Relaxed crystal structures

Ca26CdO27 (Fm-3m), relaxed in r2SCAN0:
{"group": "Fm-3m", "cell": {"a": 14.322}, "sites": [["Ca", "24e", 0.3335, 0, 0], ["Ca", "32f", 0.3333, 0.3333, 0.3333], ["Ca", "48h", 0, 0.1661, 0.1661], ["Cd", "4a", 0, 0, 0], ["O", "4b", 0.5, 0.5, 0.5], ["O", "24e", 0.1671, 0, 0], ["O", "32f", 0.1665, 0.1665, 0.1665], ["O", "48i", 0.5, 0.1666, 0.1666]]}

Ca26ZnO27 (Fm-3m), relaxed in r2SCAN0:
{"group": "Fm-3m", "cell": {"a": 14.281}, "sites": [["Ca", "24e", 0.3332, 0, 0], ["Ca", "32f", 0.3333, 0.3333, 0.3333], ["Ca", "48h", 0, 0.1652, 0.1652], ["Zn", "4a", 0, 0, 0], ["O", "4b", 0.5, 0.5, 0.5], ["O", "24e", 0.1611, 0, 0], ["O", "32f", 0.1666, 0.1666, 0.1666], ["O", "48i", 0.5, 0.1664, 0.1664]]}

Ca26MgO27 (Fm-3m), relaxed in r2SCAN0:
{"group": "Fm-3m", "cell": {"a": 14.282}, "sites": [["Ca", "24e", 0.333, 0, 0], ["Ca", "32f", 0.3332, 0.3332, 0.3332], ["Ca", "48h", 0, 0.1653, 0.1653], ["Mg", "4a", 0, 0, 0], ["O", "4b", 0.5, 0.5, 0.5], ["O", "24e", 0.1597, 0, 0], ["O", "32f", 0.1666, 0.1666, 0.1666], ["O", "48i", 0.5, 0.1664, 0.1664]]}

KCa26O27 (Fm-3m), relaxed in r2SCAN0:
{"group": "Fm-3m", "cell": {"a": 14.389}, "sites": [["K", "4a", 0, 0, 0], ["Ca", "24e", 0.3344, 0, 0], ["Ca", "32f", 0.3334, 0.3334, 0.3334], ["Ca", "48h", 0, 0.1662, 0.1662], ["O", "4b", 0.5, 0.5, 0.5], ["O", "24e", 0.1776, 0, 0], ["O", "32f", 0.1667, 0.1667, 0.1667], ["O", "48i", 0.5, 0.1669, 0.1669]]}

KCa26O27 (Fm-3m), relaxed in r2SCAN:
{"group": "Fm-3m", "cell": {"a": 14.436}, "sites": [["K", "4a", 0, 0, 0], ["Ca", "24e", 0.3343, 0, 0], ["Ca", "32f", 0.3335, 0.3335, 0.3335], ["Ca", "48h", 0, 0.1663, 0.1663], ["O", "4b", 0.5, 0.5, 0.5], ["O", "24e", 0.1776, 0, 0], ["O", "32f", 0.1667, 0.1667, 0.1667], ["O", "48i", 0.5, 0.167, 0.167]]}

LiCa26O27 (Fm-3m), relaxed in r2SCAN:
{"group": "Fm-3m", "cell": {"a": 14.357}, "sites": [["Li", "4a", 0, 0, 0], ["Ca", "24e", 0.3332, 0, 0], ["Ca", "32f", 0.3334, 0.3334, 0.3334], ["Ca", "48h", 0, 0.1645, 0.1645], ["O", "4b", 0.5, 0.5, 0.5], ["O", "24e", 0.1698, 0, 0], ["O", "32f", 0.1667, 0.1667, 0.1667], ["O", "48i", 0.5, 0.1667, 0.1667]]}

BaCa26O27 (Fm-3m), relaxed in r2SCAN0:
{"group": "Fm-3m", "cell": {"a": 14.435}, "sites": [["Ca", "24e", 0.3346, 0, 0], ["Ca", "32f", 0.3335, 0.3335, 0.3335], ["Ca", "48h", 0, 0.1685, 0.1685], ["Ba", "4a", 0, 0, 0], ["O", "4b", 0.5, 0.5, 0.5], ["O", "24e", 0.177, 0, 0], ["O", "32f", 0.1666, 0.1666, 0.1666], ["O", "48i", 0.5, 0.1671, 0.1671]]}

Ca26NiO27 (Fm-3m), relaxed in r2SCAN:
{"group": "Fm-3m", "cell": {"a": 14.318}, "sites": [["Ca", "24e", 0.3331, 0, 0], ["Ca", "32f", 0.3332, 0.3332, 0.3332], ["Ca", "48h", 0, 0.1649, 0.1649], ["Ni", "4a", 0, 0, 0], ["O", "4b", 0.5, 0.5, 0.5], ["O", "24e", 0.1603, 0, 0], ["O", "32f", 0.1665, 0.1665, 0.1665], ["O", "48i", 0.5, 0.1664, 0.1664]]}

Ca26MnO27 (Fm-3m), relaxed in r2SCAN0:
{"group": "Fm-3m", "cell": {"a": 14.298}, "sites": [["Ca", "24e", 0.3332, 0, 0], ["Ca", "32f", 0.3333, 0.3333, 0.3333], ["Ca", "48h", 0, 0.1656, 0.1656], ["Mn", "4a", 0, 0, 0], ["O", "4b", 0.5, 0.5, 0.5], ["O", "24e", 0.1628, 0, 0], ["O", "32f", 0.1666, 0.1666, 0.1666], ["O", "48i", 0.5, 0.1665, 0.1665]]}

Ca26HgO27 (Fm-3m), relaxed in r2SCAN0:
{"group": "Fm-3m", "cell": {"a": 14.339}, "sites": [["Ca", "24e", 0.3339, 0, 0], ["Ca", "32f", 0.3334, 0.3334, 0.3334], ["Ca", "48h", 0, 0.1662, 0.1662], ["Hg", "4a", 0, 0, 0], ["O", "4b", 0.5, 0.5, 0.5], ["O", "24e", 0.1704, 0, 0], ["O", "32f", 0.1665, 0.1665, 0.1665], ["O", "48i", 0.5, 0.1667, 0.1667]]}

NaCa26O27 (Fm-3m), relaxed in r2SCAN0:
{"group": "Fm-3m", "cell": {"a": 14.335}, "sites": [["Na", "4a", 0, 0, 0], ["Ca", "24e", 0.3334, 0, 0], ["Ca", "32f", 0.3334, 0.3334, 0.3334], ["Ca", "48h", 0, 0.1651, 0.1651], ["O", "4b", 0.5, 0.5, 0.5], ["O", "24e", 0.1722, 0, 0], ["O", "32f", 0.1667, 0.1667, 0.1667], ["O", "48i", 0.5, 0.1668, 0.1668]]}

SrCa26O27 (Fm-3m), relaxed in r2SCAN0:
{"group": "Fm-3m", "cell": {"a": 14.381}, "sites": [["Sr", "4a", 0, 0, 0], ["Ca", "24e", 0.3338, 0, 0], ["Ca", "32f", 0.3334, 0.3334, 0.3334], ["Ca", "48h", 0, 0.1675, 0.1675], ["O", "4b", 0.5, 0.5, 0.5], ["O", "24e", 0.1715, 0, 0], ["O", "32f", 0.1667, 0.1667, 0.1667], ["O", "48i", 0.5, 0.1669, 0.1669]]}
